Relaxed structures: NbPd2

Films of NbPd2 with (110) faces were cut to different thicknesses. Each has the bulk's composition, and bare surfaces. The in-plane lattice was held at the bulk's, and all atoms relaxed.

NbPd2 (I4/mmm), relaxed in r2SCAN+rVV10:
{"group": "I4/mmm", "cell": {"a": 3.353, "c": 8.4}, "sites": [["Nb", "2a", 0, 0, 0], ["Pd", "4e", 0, 0, 0.3364]]}

The (110) surface of NbPd2 (I4/mmm), 4.7 Å film, relaxed in r2SCAN:
6
Lattice="4.7591 0 0 -2.3795 4.2126 0 0 0 15.3618" pbc="T T F"
Nb 2.38 0 6.571
Pd 0 1.35 6.56
Pd 2.38 2.863 6.56
Nb 0 0 8.791
Pd 2.38 1.35 8.802
Pd 0 2.863 8.802

The (110) surface of NbPd2 (I4/mmm), 4.7 Å film, relaxed in PBEsol:
6
Lattice="4.7235 0 0 -2.3618 4.1879 0 0 0 15.3618" pbc="T T F"
Nb 2.362 0 6.575
Pd 0 1.344 6.568
Pd 2.362 2.844 6.568
Nb 0 0 8.787
Pd 2.362 1.344 8.794
Pd 0 2.844 8.794

The (110) surface of NbPd2 (I4/mmm), 4.7 Å film, relaxed in r2SCAN+rVV10:
6
Lattice="4.7417 0 0 -2.3708 4.2 0 0 0 15.3618" pbc="T T F"
Nb 2.371 0 6.566
Pd 0 1.347 6.563
Pd 2.371 2.853 6.563
Nb 0 0 8.796
Pd 2.371 1.347 8.799
Pd 0 2.853 8.799

The (110) surface of NbPd2 (I4/mmm), 7.1 Å film, relaxed in r2SCAN:
9
Lattice="4.7591 0 0 -2.3795 4.2126 0 0 0 17.7235" pbc="T T F"
Nb 2.38 0 6.532
Pd 0 1.368 6.566
Pd 2.38 2.845 6.566
Nb 0 0 8.862
Pd 2.38 1.343 8.862
Pd 0 2.87 8.862
Nb 2.38 0 11.191
Pd 0 1.368 11.158
Pd 2.38 2.845 11.158

The (110) surface of NbPd2 (I4/mmm), 7.1 Å film, relaxed in PBEsol:
9
Lattice="4.7235 0 0 -2.3618 4.1879 0 0 0 17.7235" pbc="T T F"
Nb 2.362 0 6.547
Pd 0 1.362 6.58
Pd 2.362 2.826 6.58
Nb 0 0 8.862
Pd 2.362 1.338 8.862
Pd 0 2.85 8.862
Pd 0 1.362 11.144
Pd 2.362 2.826 11.144
Nb 2.362 0 11.177

The (110) surface of NbPd2 (I4/mmm), 7.1 Å film, relaxed in r2SCAN+rVV10:
9
Lattice="4.7417 0 0 -2.3708 4.2 0 0 0 17.7235" pbc="T T F"
Nb 2.371 0 6.532
Pd 0 1.365 6.572
Pd 2.371 2.835 6.572
Nb 0 0 8.862
Pd 2.371 1.34 8.862
Pd 0 2.86 8.862
Nb 2.371 0 11.192
Pd 0 1.365 11.152
Pd 2.371 2.835 11.152

The (110) surface of NbPd2 (I4/mmm), 9.4 Å film, relaxed in r2SCAN:
12
Lattice="4.7591 0 0 -2.3795 4.2126 0 0 0 20.0853" pbc="T T F"
Nb 2.38 0 6.527
Pd 0 1.369 6.55
Pd 2.38 2.843 6.55
Nb 0 0 8.822
Pd 2.38 1.356 8.864
Pd 0 2.857 8.864
Pd 0 1.356 11.221
Pd 2.38 2.857 11.221
Nb 2.38 0 11.263
Pd 2.38 1.369 13.535
Pd 0 2.843 13.535
Nb 0 0 13.559

The (110) surface of NbPd2 (I4/mmm), 9.4 Å film, relaxed in PBEsol:
12
Lattice="4.7235 0 0 -2.3618 4.1879 0 0 0 20.0853" pbc="T T F"
Nb 2.362 0 6.553
Pd 0 1.364 6.571
Pd 2.362 2.824 6.571
Nb 0 0 8.833
Pd 2.362 1.352 8.872
Pd 0 2.836 8.872
Pd 0 1.352 11.214
Pd 2.362 2.836 11.214
Nb 2.362 0 11.252
Nb 0 0 13.532
Pd 2.362 1.364 13.514
Pd 0 2.824 13.514

The (110) surface of NbPd2 (I4/mmm), 9.4 Å film, relaxed in r2SCAN+rVV10:
12
Lattice="4.7417 0 0 -2.3708 4.2 0 0 0 20.0853" pbc="T T F"
Nb 2.371 0 6.53
Pd 0 1.367 6.56
Pd 2.371 2.833 6.56
Nb 0 0 8.827
Pd 2.371 1.354 8.869
Pd 0 2.846 8.869
Pd 0 1.354 11.217
Pd 2.371 2.846 11.217
Nb 2.371 0 11.258
Pd 2.371 1.367 13.525
Pd 0 2.833 13.525
Nb 0 0 13.555

The (110) surface of NbPd2 (I4/mmm), 11.8 Å film, relaxed in r2SCAN:
15
Lattice="4.7591 0 0 -2.3795 4.2126 0 0 0 22.4471" pbc="T T F"
Nb 2.38 0 6.526
Pd 0 1.368 6.538
Pd 2.38 2.844 6.538
Nb 0 0 8.816
Pd 2.38 1.362 8.853
Pd 0 2.851 8.853
Nb 2.38 0 11.224
Pd 0 1.372 11.224
Pd 2.38 2.841 11.224
Nb 0 0 13.631
Pd 2.38 1.362 13.594
Pd 0 2.851 13.594
Nb 2.38 0 15.921
Pd 0 1.368 15.909
Pd 2.38 2.844 15.909

The (110) surface of NbPd2 (I4/mmm), 11.8 Å film, relaxed in PBEsol:
15
Lattice="4.7235 0 0 -2.3618 4.1879 0 0 0 22.4471" pbc="T T F"
Nb 2.362 0 6.56
Pd 0 1.362 6.569
Pd 2.362 2.825 6.569
Nb 0 0 8.837
Pd 2.362 1.358 8.868
Pd 0 2.83 8.868
Nb 2.362 0 11.224
Pd 0 1.368 11.224
Pd 2.362 2.82 11.224
Nb 0 0 13.61
Pd 2.362 1.358 13.579
Pd 0 2.83 13.579
Nb 2.362 0 15.887
Pd 0 1.362 15.878
Pd 2.362 2.825 15.878

The (110) surface of NbPd2 (I4/mmm), 11.8 Å film, relaxed in r2SCAN+rVV10:
15
Lattice="4.7417 0 0 -2.3708 4.2 0 0 0 22.4471" pbc="T T F"
Nb 2.371 0 6.533
Pd 0 1.366 6.552
Pd 2.371 2.834 6.552
Nb 0 0 8.825
Pd 2.371 1.359 8.862
Pd 0 2.841 8.862
Nb 2.371 0 11.224
Pd 0 1.37 11.224
Pd 2.371 2.83 11.224
Nb 0 0 13.622
Pd 2.371 1.359 13.585
Pd 0 2.841 13.585
Nb 2.371 0 15.914
Pd 0 1.366 15.895
Pd 2.371 2.834 15.895
